Relaxed structures: Fd-3m TiW(100) [bcc (100)] on Fm-3m CaS(100)

4 cells of TiW(100) on 5 of CaS(100), with [01-1] along [01-3]; the film is strained by +0.2% and +0.2% in the plane and −0.2% along its normal. The learned potential PET-MAD placed the film on the substrate, for up to three pairs of terminations. DFT then relaxed up to 6 Å on each side of the interface, with the rest of the substrate held and the rest of the film rigid, and the same atoms of each slab alone.

The interface (35 Ca, 35 S, 32 Ti and 32 W atoms), relaxed in r2SCAN+rVV10:
134
Lattice="4.0193 8.0386 0 -8.0386 4.0193 0 0 0 44.8" pbc="T T F"
S -2.006 2.008 7.129
S -6.026 6.027 7.129
S -2.006 6.027 7.129
S 2.013 6.027 7.129
S -2.006 10.046 7.129
Ca -4.016 4.017 7.211
Ca 0.003 4.017 7.211
Ca -4.016 8.036 7.211
Ca 0.003 8.036 7.211
Ca -4.016 12.055 7.211
S 0 -0.001 10.004
Ca -2.007 2.009 9.969
S -4.019 4.019 10.004
S 0 4.019 10.004
Ca -6.027 6.028 9.969
Ca -2.007 6.028 9.969
Ca 2.012 6.028 9.969
S -4.019 8.038 10.004
S 0 8.038 10.004
Ca -2.007 10.047 9.969
Ca 0 0 12.827
S -2.01 2.01 12.827
Ca -4.019 4.019 12.827
Ca 0 4.019 12.827
S -6.029 6.029 12.827
S -2.01 6.029 12.827
S 2.01 6.029 12.827
Ca -4.019 8.039 12.827
Ca 0 8.039 12.827
S -2.01 10.048 12.827
S 0 0 15.669
Ca -2.01 2.01 15.669
S -4.019 4.019 15.669
S 0 4.019 15.669
Ca -6.029 6.029 15.669
Ca -2.01 6.029 15.669
Ca 2.01 6.029 15.669
S -4.019 8.039 15.669
S 0 8.039 15.669
Ca -2.01 10.048 15.669
Ca 0 0 18.511
S -2.01 2.01 18.511
Ca -4.019 4.019 18.511
Ca 0 4.019 18.511
S -6.029 6.029 18.511
S -2.01 6.029 18.511
S 2.01 6.029 18.511
Ca -4.019 8.039 18.511
Ca 0 8.039 18.511
S -2.01 10.048 18.511
S -8.026 4.021 21.323
S -0.012 4.017 21.323
Ca 2.01 6.029 21.301
S -4.012 8.032 21.33
S -0.005 8.047 21.332
Ca -2.011 2.007 21.357
S -4.019 4.018 21.386
Ca -6.026 6.033 21.354
Ca -2.011 6.033 21.361
Ca -2.008 10.043 21.362
Ca 0.088 4.059 24.1
S 2.012 6.03 24.067
Ca 0.054 7.938 24.13
Ca 3.936 8.004 24.096
Ca -4.073 8.132 24.129
Ca -4.02 4.021 24.216
S -6.074 6.074 24.242
S -1.958 1.969 24.26
S -1.975 6.077 24.288
S -2.043 9.992 24.304
Ti -2.807 1.419 26.642
Ti -1.358 5.211 26.632
W 1.998 6.032 26.639
Ti -5.277 6.637 26.641
W -2.017 8.062 26.641
Ti -2.686 10.885 26.635
W -0.031 2.011 26.663
W -4.035 4.031 27.209
W 0.939 4.078 28.04
Ti 0.052 7.129 27.954
W 3.047 7.996 28.042
Ti -4.097 8.965 27.956
Ti -1.922 3.084 28.292
Ti -6.151 4.97 28.294
W -3.052 6.139 28.292
W -0.997 9.959 28.299
Ti 1.995 6.037 29.602
Ti -0.015 2.02 29.735
W -5.07 7.079 29.749
Ti -2.024 8.046 29.718
W -0.985 5.07 29.755
W 1.02 9.014 29.752
W -3.064 11.024 29.76
Ti -4.034 4.029 29.896
Ti 1.003 4.059 31.31
W 0.006 7.044 31.334
Ti 2.986 8.016 31.311
W -4.056 9.049 31.335
W -1.996 3.022 31.384
W -6.073 5.033 31.384
Ti -3.013 6.072 31.361
Ti -1.035 10.021 31.363
W -0.016 2.018 32.893
W -4.035 4.027 32.893
Ti -1.02 5.032 32.893
W 1.994 6.037 32.893
Ti -5.04 7.042 32.893
W -2.025 8.047 32.893
Ti 0.989 9.051 32.893
Ti -3.03 11.061 32.893
Ti -2.027 3.024 34.496
W 0.99 4.026 34.458
Ti -6.047 5.034 34.496
W -3.03 6.036 34.458
Ti -0.018 7.043 34.496
W 2.999 8.045 34.458
Ti -4.037 9.053 34.496
W -1.02 10.055 34.458
Ti -0.016 2.016 36.085
Ti -4.035 4.025 36.085
W -1.02 5.032 36.066
Ti 1.993 6.035 36.085
W -5.039 7.041 36.066
Ti -2.026 8.045 36.085
W 0.99 9.051 36.066
W -3.029 11.061 36.066
W -2.023 3.024 37.41
W -6.043 5.034 37.41
W -0.014 7.044 37.41
W -4.033 9.053 37.41
Ti 0.99 4.025 37.657
Ti -3.029 6.034 37.657
Ti 3 8.044 37.657
Ti -1.02 10.053 37.657

The strained slab of Fd-3m TiW(100) [bcc (100)] alone (32 Ti and 32 W atoms), relaxed in r2SCAN+rVV10:
64
Lattice="4.0193 8.0386 0 -8.0386 4.0193 0 0 0 25.6" pbc="T T F"
Ti -1.018 5.031 7.321
Ti -5.037 7.041 7.321
Ti 0.991 9.051 7.321
Ti -3.028 11.06 7.321
W -0.013 2.017 7.574
W -4.032 4.027 7.574
W 1.996 6.036 7.574
W -2.023 8.046 7.574
Ti -2.023 3.022 8.819
Ti -6.042 5.031 8.819
Ti -0.013 7.041 8.819
Ti -4.033 9.051 8.819
W 0.992 4.027 8.882
W -3.028 6.036 8.882
W 3.001 8.046 8.882
W -1.018 10.056 8.882
Ti -0.013 2.017 10.418
Ti -4.032 4.027 10.418
W -1.018 5.032 10.433
Ti 1.996 6.036 10.418
W -5.037 7.041 10.433
Ti -2.023 8.046 10.418
W 0.992 9.051 10.433
W -3.028 11.061 10.433
Ti 0.991 4.027 12.042
Ti -3.028 6.037 12.042
Ti 3.001 8.046 12.042
Ti -1.018 10.056 12.042
W -2.023 3.022 12.051
W -6.042 5.032 12.051
W -0.013 7.042 12.051
W -4.032 9.051 12.051
W -0.014 2.018 13.583
W -4.033 4.027 13.583
Ti -1.018 5.032 13.583
W 1.996 6.037 13.583
Ti -5.038 7.042 13.583
W -2.023 8.046 13.583
Ti 0.991 9.051 13.583
Ti -3.028 11.061 13.583
W 0.992 4.026 15.148
W -3.028 6.035 15.148
W 3.001 8.045 15.148
W -1.018 10.055 15.148
Ti -2.025 3.024 15.186
Ti -6.045 5.033 15.186
Ti -0.016 7.043 15.186
Ti -4.035 9.053 15.186
Ti -0.014 2.016 16.775
Ti -4.033 4.025 16.775
W -1.018 5.032 16.756
Ti 1.996 6.035 16.775
W -5.037 7.041 16.756
Ti -2.024 8.044 16.775
W 0.992 9.051 16.756
W -3.027 11.06 16.756
W -2.021 3.024 18.1
W -6.04 5.034 18.1
W -0.012 7.044 18.1
W -4.031 9.053 18.1
Ti 0.992 4.024 18.347
Ti -3.027 6.034 18.347
Ti 3.002 8.044 18.347
Ti -1.018 10.053 18.347
